Relaxed point defects in CaSc2O4 (Cmcm)

Each is one defect in a periodic cell, named by the atoms that it adds and removes. Nearby atoms may have rearranged, and its site needn't be the most stable one. Unless it was free, the lattice is the bulk crystal's, which may come from another functional.

One interstitial He atom (Ca10HeO40Sc20), relaxed in r2SCAN with the lattice free:
71
Lattice="7.7913 -5.1596 0 15.5826 0 0 15.5826 -10.3194 10.3672" pbc="T T T"
O 12.47 -5.16 0.012
O 15.593 -5.163 0.009
O 18.7 -5.163 0.009
O 21.822 -5.16 0.012
Sc 7.794 -3.766 0.745
Sc 10.917 -3.766 0.745
Sc 17.146 -3.783 0.748
Sc 14.023 -3.78 0.753
Sc 20.269 -3.78 0.753
O 6.235 -2.418 1.146
O 9.355 -2.404 1.124
O 12.475 -2.418 1.146
O 15.587 -2.421 1.145
O 18.706 -2.421 1.145
Ca 12.471 -6.307 2.587
Ca 15.588 -6.308 2.588
Ca 18.704 -6.308 2.588
Ca 21.822 -6.307 2.587
Ca 24.938 -6.319 2.589
O 14.029 -4.652 2.588
O 20.264 -4.652 2.588
O 7.81 -4.648 2.587
O 10.9 -4.648 2.587
O 17.146 -4.645 2.588
O 14.026 -7.577 4.029
O 20.267 -7.577 4.029
O 23.378 -7.581 4.03
O 26.497 -7.581 4.03
O 17.146 -7.564 4.051
Sc 15.585 -8.926 4.43
Sc 18.708 -8.926 4.43
Sc 21.815 -8.939 4.422
Sc 24.938 -8.942 4.427
Sc 28.061 -8.939 4.422
O 17.146 -10.308 5.22
O 12.47 -5.16 5.163
O 15.593 -5.163 5.165
O 18.7 -5.163 5.165
O 21.823 -5.159 5.163
Sc 10.925 -6.551 5.899
Sc 23.367 -6.551 5.899
Sc 14.032 -6.536 5.928
Sc 17.146 -6.517 5.934
Sc 20.26 -6.536 5.928
O 12.479 -7.901 6.307
O 15.559 -7.897 6.297
O 18.734 -7.897 6.297
O 21.814 -7.901 6.307
O 24.938 -7.879 6.3
He 24.938 -12.648 7.77
O 18.756 -10.892 7.771
O 31.119 -10.892 7.771
O 21.828 -10.819 7.771
O 28.047 -10.819 7.771
O 24.938 -10.662 7.771
Ca 17.146 -9.408 7.776
Ca 14.029 -9.159 7.771
Ca 20.264 -9.159 7.771
Ca 23.367 -9.112 7.771
Ca 26.508 -9.112 7.771
O 20.27 -13.061 9.236
O 23.351 -13.058 9.244
O 26.524 -13.058 9.244
O 29.606 -13.061 9.236
O 32.729 -13.039 9.243
Sc 18.717 -11.711 9.644
Sc 21.824 -11.695 9.614
Sc 24.938 -11.676 9.607
Sc 28.052 -11.695 9.614
Sc 31.159 -11.711 9.644
O 17.146 -10.308 10.32
